Relaxed structures: amorphous Si62Mg17La11Al10 oxynitride with 20% N

A learned potential made each cell by melting and quenching, and DFT then relaxed it at 0 K.

A cell of the glass, with its volume free (Al4La4Mg7N12O49Si24), relaxed in r2SCAN+rVV10:
100
Lattice="10.7709 0 0 0 10.7709 0 0 0 10.7709" pbc="T T T"
Si 7.883 2.657 0.018
Si 0.372 5.403 0.088
Mg 7.382 9.521 0.349
O 9.115 1.706 0.401
O 7.901 4.146 0.492
O 2.391 8.49 0.469
Si 3.76 7.715 0.749
O 6.406 1.935 0.772
O 10.182 6.487 0.767
N 7.006 7.043 0.766
La 10.765 9.047 0.774
O 3.467 6.072 0.869
Mg 0.318 2.435 1.001
O 1.31 4.631 1.279
Mg 8.523 5.662 1.416
N 8.758 9.631 1.81
N 5.971 10.395 1.77
O 0.22 0.367 1.961
Si 2.577 5.357 2.053
Mg 9.086 0.901 2.208
Si 6.192 7.019 2.235
N 4.69 7.895 2.207
Si 6.052 1.21 2.265
O 9.943 2.701 2.699
Si 5.407 9.308 2.841
O 4.763 1.885 2.856
O 3.415 4.295 2.893
O 2.031 6.57 3.025
O 1.9 1.848 3.051
O 6.38 5.702 3.1
O 7.381 1.494 3.241
O 9.704 5.225 3.342
O 6.835 8.333 3.323
Si 8.477 8.954 3.28
Si 0.996 0.549 3.378
Al 3.358 2.643 3.45
O 1.936 9.92 3.434
O 9.504 7.711 3.543
Si 9.921 3.701 3.904
O 4.596 9.863 4.127
Si 9.691 6.437 4.547
Si 3.04 9.574 4.562
O 8.658 9.903 4.584
Si 2.041 6.728 4.653
N 0.103 0.756 4.826
Al 7.491 2.033 4.939
O 0.489 3.715 4.879
O 8.607 3.47 4.97
O 3.275 2.53 5.247
La 5.534 5.342 5.209
N 2.975 8.019 5.227
O 5.903 2.611 5.322
O 2.696 5.348 5.325
N 0.483 6.375 5.338
N 8.405 6.119 5.527
Si 9.577 0.037 5.609
O 2.742 10.646 5.743
Si 1.201 4.839 5.945
Mg 1.329 2.071 6.018
O 8.372 1.079 6.162
Si 4.57 2.509 6.245
Si 8.389 4.706 6.348
O 5.645 7.454 6.51
Al 3.923 7.857 6.835
O 6.89 4.509 6.865
O 8.237 8.458 7.028
O 4.598 1.12 7.105
O 10.04 10.119 7.051
Si 3.298 0.153 7.234
O 4.525 3.819 7.173
N 1.333 3.974 7.357
O 9.329 4.178 7.493
Si 6.817 7.969 7.546
O 2.062 1.05 7.823
O 3.198 6.647 7.808
N 3.642 9.445 7.966
Si 9.246 9.127 8.145
O 6.191 9.314 8.205
Mg 8.591 1.081 8.312
O 10.462 1.81 8.436
Al 10.648 3.614 8.421
Mg 6.136 3.932 8.555
O 7.087 6.996 8.807
La 1.626 8.062 8.808
O 10.156 8.047 8.88
La 3.137 4.524 9.091
Si 1.021 1.088 9.164
Si 4.897 9.438 9.158
N 7.161 2.219 9.252
O 8.511 10.047 9.287
O 0.803 10.345 9.644
O 4.551 2.706 9.671
O 5.41 5.338 9.72
O 1.419 6.051 9.833
O 5.183 0.098 9.904
Si 5.682 1.659 9.965
O 10.489 4.127 10.109
Si 6.108 6.732 10.098
O 1.546 2.135 10.247
N 4.85 8.037 10.169

A cell of the glass, with its volume free (Al4La4Mg6N12O48Si24), relaxed in r2SCAN+rVV10:
98
Lattice="10.8567 0 0 0 10.8567 0 0 0 10.8567" pbc="T T T"
Si 6.683 9.724 0.007
O 9.502 6.606 0.066
La 5.536 4.487 0.156
O 2.967 10.201 0.422
N 7.428 0.312 0.48
O 6.748 6.525 0.773
O 4.583 1.123 1.141
N 2.244 5.233 1.11
Al 2.519 7.096 1.247
O 5.839 9.026 1.207
O 10.671 3.639 1.277
O 6.787 3.011 1.468
Mg 9.054 10.316 1.517
Al 6.324 1.307 1.644
O 4.258 6.961 1.568
Si 5.748 7.499 1.711
Si 3.43 0.107 1.754
O 8.4 8.636 1.989
O 2.075 0.807 2.298
O 4.428 4.036 2.341
Si 2.883 4.441 2.485
O 1.513 7.641 2.562
O 9.286 0.607 2.915
Si 0.134 3.848 2.859
O 4.137 10.211 2.992
O 6.422 7.316 3.179
N 1.758 3.253 3.268
O 5.951 1.255 3.427
Si 7.886 8.085 3.379
O 9.885 2.997 3.643
N 10.809 5.379 3.592
O 2.627 5.583 3.688
Si 1.247 6.549 3.674
Si 1.949 1.534 3.774
La 6.418 3.664 3.81
Si 4.695 0.411 4.134
Si 9.803 1.448 4.126
O 8.933 7.063 4.057
O 7.694 9.178 4.549
Si 9.432 5.675 4.639
N 0.548 0.982 4.69
N 3.393 1.385 4.651
O 8.185 4.694 4.938
O 4.648 4.533 5.142
Mg 2.634 4.221 5.184
O 1.168 7.164 5.162
O 5.279 10.367 5.328
O 8.793 1.567 5.411
O 10.042 9.497 5.643
Si 8.462 9.086 5.988
Si 0.289 10.666 6.005
O 10.031 5.822 6.208
O 1.769 10.08 6.394
Si 0.715 6.382 6.528
O 1.481 4.934 6.649
Mg 3.127 1.078 6.659
Si 4.791 4.137 6.681
O 6.256 3.414 6.84
O 8.148 7.75 6.823
N 7.718 10.424 6.832
Si 6.009 10.474 6.773
Si 8.761 0.941 6.953
O 3.5 3.198 6.974
O 3.278 7.276 7.119
N 10.38 0.591 7.344
Al 2.131 8.607 7.345
N 5.273 0.959 7.529
O 5.507 9.086 7.514
O 0.748 7.53 7.642
La 8.436 4.714 7.755
O 4.92 5.303 7.78
N 8.053 2.017 8.041
Si 6.386 2.159 7.958
Mg 1.924 3.617 8.047
Mg 6.853 7.73 8.238
O 1.921 1.614 8.363
Si 3.903 6.466 8.367
N 3.016 9.543 8.754
Al 0.403 0.816 8.932
Si 4.601 8.949 8.922
O 2.742 5.571 9.159
O 7.471 6.108 9.21
N 4.884 7.376 9.361
O 5.98 2.716 9.46
La 3.919 1.221 9.675
O 0.828 4.086 9.759
O 5.441 10.071 9.821
O 0.697 10.233 9.897
O 8.954 3.839 9.987
Mg 8.154 1.923 10.127
O 7.567 8.535 10.089
O 10.384 1.808 10.159
Si 2.029 9.384 10.17
O 3.331 3.417 10.304
Si 2.267 4.639 10.424
Si 10.388 3.406 10.569
Si 8.043 6.938 10.584
O 1.949 7.894 10.694

A cell of the glass, with its volume free (Al4La4Mg7N12O49Si24), relaxed in r2SCAN+rVV10:
100
Lattice="10.6555 0 0 0 10.6555 0 0 0 10.6555" pbc="T T T"
O 9.243 2.672 0.105
Si 7.68 7.858 0.636
O 5.413 2.288 0.672
O 6.395 6.937 0.711
N 2.82 8.862 0.767
Si 3.575 10.503 0.808
Mg 4.551 6.538 0.895
O 5.171 10.196 0.931
Si 6.714 0.072 0.951
O 9.945 0.348 0.976
O 1.082 2.383 1.064
O 4.41 4.653 1.076
Si 10.125 1.933 1.245
O 7.544 9.333 1.297
O 8.995 7.088 1.413
O 0.317 5.352 1.63
Si 5.399 3.538 1.673
O 6.997 3.865 1.911
O 3.105 0.557 2.192
Si 10.366 6.695 2.237
O 0.717 8.032 2.325
Si 2.405 8.148 2.301
O 7.11 0.866 2.377
La 2.396 4.109 2.394
N 3.164 6.646 2.477
Mg 10.053 9.715 2.478
O 9.459 2.415 2.699
Al 7.655 2.505 2.787
O 4.639 3.171 3.105
O 0.708 0.016 3.538
Si 2.219 0.63 3.529
O 2.937 9.093 3.52
O 1.872 2.223 3.726
O 8.609 8.945 3.672
O 9.857 6.561 3.767
Si 3.864 6.695 4.032
Mg 7.169 10.315 4.074
O 7.3 6.612 4.301
Si 8.638 7.483 4.34
O 6.861 2.768 4.399
N 4.999 7.943 4.424
N 4.856 5.471 4.648
Al 5.139 3.684 4.763
Si 4.085 9.357 4.791
O 3.065 0.276 4.916
La 10.522 1.868 4.901
O 2.111 4.389 5.002
O 2.526 6.928 5.03
O 5.374 10.496 4.963
O 8.472 0.647 5.216
Si 5.945 6.702 5.221
O 9.033 3.54 5.778
Si 7.529 3.022 5.882
Si 1.955 5.751 5.917
O 8.941 7.639 5.931
Al 4.341 0.964 5.984
N 4.096 2.756 6.082
O 0.337 5.923 6.166
O 6.492 4.203 6.281
O 3.616 8.951 6.339
Si 2.625 3.521 6.411
O 0.7 8.584 6.43
Si 10.338 7.353 6.608
Si 8.208 0.618 6.856
O 7.031 1.849 6.936
N 1.118 2.918 6.938
N 6.238 6.71 6.921
O 1.288 0.351 7.09
Mg 10.031 4.348 7.344
N 2.73 5.139 7.33
O 7.61 9.927 7.392
Si 6.695 5.205 7.6
O 4.376 0.298 7.663
N 9.495 1.379 7.651
Si 1.036 9.547 7.701
Si 0.483 1.621 7.792
Si 3.897 9.382 7.878
Mg 4.399 6.405 8.131
Mg 6.893 8.348 8.14
O 8.197 4.887 8.161
O 10.134 7.08 8.159
O 4.923 8.4 8.641
N 2.354 9.011 8.624
O 5.564 4.807 8.708
O 10.356 9.601 8.695
O 0.233 4.763 9.141
Al 1.963 4.965 9.08
La 5.166 2.177 9.17
Si 9.882 8.158 9.344
O 0.719 1.578 9.389
Mg 9.118 0.819 9.696
N 8.29 7.965 9.727
O 2.618 3.483 9.826
O 2.792 6.523 9.815
Si 2.135 8.07 10.041
O 7.19 0.662 10.182
N 3.189 0.914 10.244
Si 1.983 2.042 10.307
O 0.516 7.827 10.328
La 9.025 4.938 10.438

A cell of the glass, with its volume free (Al4La5Mg6N13O50Si25), relaxed in r2SCAN+rVV10:
103
Lattice="11.0782 0 0 0 11.0782 0 0 0 11.0782" pbc="T T T"
Si 0.077 3.876 0.029
O 0.841 7.338 0.044
O 3.275 6.613 0.638
Si 4.65 9.475 0.686
Si 2.499 5.102 0.864
O 5.443 8.062 0.885
O 3.756 4.106 1.095
Si 4.903 6.539 1.097
Si 7.516 1.583 1.236
Si 10.643 1.774 1.154
O 4.652 1.702 1.252
O 9.098 1.234 1.416
O 7.094 3.106 1.547
N 10.781 3.408 1.678
La 8.665 4.83 1.704
O 0.602 0.748 1.78
O 7.946 7.155 1.85
O 9.523 9.116 1.859
Mg 0.848 7.147 2.001
N 4.239 10.218 2.131
O 1.673 5.384 2.218
Si 5.044 0.579 2.327
O 6.691 0.575 2.265
Mg 11.044 10.181 2.402
O 1.376 8.931 2.494
N 5.265 6.07 2.651
Si 9.116 7.837 2.757
La 5.072 3.654 2.897
N 10.213 6.507 3.058
Al 2.888 9.405 3.107
Mg 0.923 3.876 3.252
O 4.531 1.332 3.729
O 8.076 4.146 3.837
O 3.555 7.985 3.778
Si 4.601 6.818 4.045
O 2.71 3.399 4.078
O 2.504 10.703 4.428
N 9.129 8.24 4.523
O 10.859 10.371 4.581
Si 10.075 6.787 4.719
O 8.193 10.743 4.655
O 3.866 5.57 4.761
N 5.213 10.304 4.904
Si 3.973 0.41 4.967
O 10.485 3.709 5.077
Si 8.92 4.209 5.173
Si 9.409 9.783 5.173
O 5.562 7.507 5.267
Si 3.153 4.253 5.371
Si 6.767 10.817 5.44
Si 1.109 11.036 5.38
O 0.859 1.511 5.453
O 9.065 5.82 5.642
O 0.338 6.858 5.609
O 6.643 1.267 5.956
Si 5.21 8.954 5.997
O 4.447 3.685 6.216
O 3.599 1.055 6.33
Al 0.558 3 6.268
O 8.138 3.519 6.397
N 1.773 4.47 6.356
O 6.769 9.487 6.503
Si 1.245 6.076 6.723
O 2.592 6.965 6.817
O 9.341 9.702 6.801
O 1.262 10.241 6.755
Si 7.381 2.25 7.051
N 4.134 9.151 7.236
La 8.043 7.536 7.369
O 8.475 1.354 7.768
Si 4.897 3.806 7.776
Si 3.038 8.093 7.891
Mg 3.759 0.066 7.956
O 0.449 2.676 8.017
O 6.219 2.891 7.977
O 5.396 5.344 8.126
O 0.545 5.85 8.157
Al 9.038 10.855 8.183
Si 1.128 10.267 8.439
Mg 1.757 4.237 8.596
O 3.646 3.487 8.745
N 1.752 8.729 8.806
N 10.687 10.977 8.865
N 2.006 0.595 9.042
O 6.413 7.556 9.043
Si 0.43 1.399 9.124
O 5.113 0.675 9.174
O 3.723 7.132 9.181
O 7.635 10.338 9.184
Si 5.261 6.462 9.297
O 9.161 7.643 9.266
Mg 10.763 6.586 9.757
Si 6.437 0.178 9.887
Al 2.312 7.978 10.46
La 3.23 2.095 10.636
N 11.039 2.199 10.566
O 7.196 1.316 10.742
N 1.645 4.383 10.664
O 10.017 4.978 10.7
O 5.538 5.831 10.806
La 7.859 8.5 10.948
O 3.342 9.302 10.905
O 5.944 10.18 11.039

A cell of the glass, with its volume free (Al4La4Mg7N12O49Si24), relaxed in r2SCAN+rVV10:
100
Lattice="11.0002 0 0 0 11.0002 0 0 0 11.0002" pbc="T T T"
Si 7.49 2.136 0.033
Si 3.386 2.19 0.003
O 8.537 6.667 0.099
Si 10.338 3.318 0.16
O 0.157 1.895 0.341
Si 4.102 6.904 0.256
Si 7.225 7.515 0.498
Al 10.157 6.323 0.686
O 2.668 1.019 0.923
Al 5.856 3.591 1.146
Al 0.983 0.63 1.237
N 4.094 3.186 1.219
O 8.599 10.933 1.162
N 10.263 4.536 1.307
Al 3.014 4.731 1.351
O 0.554 9.961 1.404
O 7.096 2.312 1.618
O 3.614 6.525 1.839
O 10.889 7.382 1.879
O 7.103 7.424 2.129
O 6.262 4.796 2.28
Si 10.907 8.874 2.418
N 1.802 4.106 2.504
Si 0.181 4.323 2.734
Si 8.468 10.559 2.703
Mg 2.794 2.342 2.763
O 9.351 9.196 2.862
O 1.05 1.053 2.985
O 4.148 8.892 3
Si 6.7 6.139 3.126
O 10.368 3.02 3.449
Si 3.943 7.262 3.366
O 9.368 0.709 3.493
O 7.208 10.272 3.636
Si 10.753 1.506 3.849
O 10.823 5.479 3.884
O 0.565 8.959 3.932
N 8.041 5.541 3.961
N 5.377 6.732 3.96
Mg 5.911 8.831 4.116
La 7.737 3.168 4.169
O 2.637 7.293 4.305
La 2.702 9.978 4.327
O 3.458 1.382 4.35
Mg 0.779 7.051 4.59
Si 9.435 5.604 4.855
O 0.083 1.278 5.395
O 5.826 1.49 5.522
La 8.98 9.326 5.456
Si 4.236 1.931 5.638
O 7.033 8.04 5.643
O 4.225 3.577 5.699
O 4.607 9.527 5.675
O 9.388 4.239 5.754
N 9.913 6.985 5.774
N 8.472 1.474 6.222
O 6.767 3.906 6.288
Si 5.295 4.381 6.645
Si 10.08 1.046 6.719
Si 6.928 1.077 6.696
O 5.219 5.991 6.693
Si 6.442 7.071 6.79
O 3.618 1.35 7.035
O 6.646 10.507 7.038
N 10.241 10.441 7.101
Si 5.236 9.619 7.156
Si 9.292 6.855 7.35
O 7.732 6.268 7.429
O 5.781 8.178 7.839
O 10.516 2.092 7.87
La 8.672 3.628 7.86
O 6.54 1.956 8.035
O 9.17 8.318 7.998
O 4.832 3.912 8.214
O 1.64 5.31 8.226
O 10.015 5.72 8.244
N 4.221 10.072 8.426
Si 3.552 0.617 8.53
Si 10.231 9.517 8.512
O 0.609 8.862 8.919
O 2.038 0.417 9.076
Si 5.554 2.667 9.125
Mg 3.116 4.557 9.081
Si 0.371 5.428 9.152
Mg 0.866 2.023 9.277
Mg 2.334 9.339 9.431
N 4.379 1.597 9.696
O 10.873 3.904 9.7
Mg 5.363 8.886 9.777
O 9.438 10.236 9.769
O 2.334 3.087 10.133
O 7.276 0.714 10.276
N 6.437 3.331 10.368
O 0.36 6.368 10.423
O 8.93 2.722 10.606
O 3.604 8.264 10.573
O 3.43 5.52 10.729
Si 8.104 10.351 10.692
N 7.093 9.043 10.802
O 5.72 6.862 10.992

A cell of the glass, with its volume free (Al3La5Mg7N12O49Si24), relaxed in r2SCAN+rVV10:
100
Lattice="11.0907 0 0 0 11.0907 0 0 0 11.0907" pbc="T T T"
O 0.933 2.403 0.501
O 4.81 5.772 0.599
O 7.26 9.142 0.812
Si 8.97 3.742 1.142
O 1.603 9.763 1.191
O 7.353 4.082 1.315
N 2.44 4.546 1.3
Mg 6.402 0.241 1.628
Al 9.353 0.698 1.632
O 3.05 1.994 1.819
Si 1.799 3.021 1.756
O 9.815 4.954 1.81
Si 3.892 5.173 1.818
O 10.204 8.922 1.794
Mg 0.657 5.234 2.029
Al 8.507 9.139 2.023
O 9.256 2.376 2.054
Si 0.38 9.818 2.27
O 10.869 0.257 2.424
O 6.31 1.996 2.534
O 8.175 10.815 2.612
Si 6.623 3.571 2.705
O 5.329 8.395 2.665
O 4.825 11.022 2.784
N 5.076 4.311 2.882
O 0.833 3.306 3.022
O 3.708 6.295 3.042
Mg 4.431 1.862 3.088
O 8.012 8.073 3.323
O 0.501 6.276 3.55
Si 4.765 9.656 3.56
O 0.913 9.356 3.739
Si 6.457 7.992 3.809
O 7.581 3.937 3.973
Si 4.86 5.634 4.021
La 9.147 5.966 4.047
La 10.516 2.056 4.324
O 3.47 9.356 4.427
O 2.032 0.374 4.635
N 6.191 6.556 4.568
O 6.134 9.481 4.595
Mg 7.719 10.737 4.833
Si 1.972 9.823 4.888
O 3.942 2.235 4.991
Si 0.948 6.388 5.081
O 4.282 5.1 5.435
O 2.334 7.159 5.547
N 8.581 1.37 5.636
Si 2.672 1.429 5.664
O 9.59 4.261 5.746
O 1.321 4.9 5.679
N 10.618 6.991 5.766
O 1.346 2.382 5.87
Mg 7.77 3.198 5.86
Al 4.484 3.538 6.142
N 1.681 9.521 6.514
N 8.297 10.036 6.654
O 6.085 3.631 6.831
Si 1.564 3.776 6.766
Si 2.234 8.002 6.943
Si 8.868 0.476 7.062
O 3.206 0.929 7.1
La 5.736 6.268 7.143
N 3.125 3.585 7.401
Si 9.857 4.372 7.363
Si 10.664 7.123 7.422
O 7.56 7.472 7.389
O 10.421 0.556 7.604
O 3.721 7.898 7.749
O 0.249 3.718 7.763
Si 8.335 8.834 7.788
O 8.682 3.455 7.943
O 1.148 7.273 7.948
O 9.986 8.487 8.049
Mg 0.36 10.042 7.994
O 9.918 5.827 8.08
Si 3.23 2.114 8.285
O 8.097 0.869 8.614
O 4.71 10.158 8.839
O 1.908 2 9.172
Si 4.166 8.662 9.173
N 4.534 1.899 9.332
O 5.857 5.156 9.325
La 6.883 3.038 9.363
N 7.849 9.345 9.397
La 10.757 1.898 9.643
O 0.948 10.558 9.813
Si 4.835 0.329 9.891
N 5.451 7.824 9.887
Si 7.814 10.985 9.957
O 2.841 8.709 10.11
Si 5.791 6.234 10.523
Si 7.034 8.335 10.507
N 6.35 0.424 10.66
O 9.1 3.348 10.676
Si 2.124 10.03 10.762
Mg 2.808 1.9 10.914
O 7.331 6.746 10.91
O 3.447 11.09 10.868
O 9.035 0.313 11.026
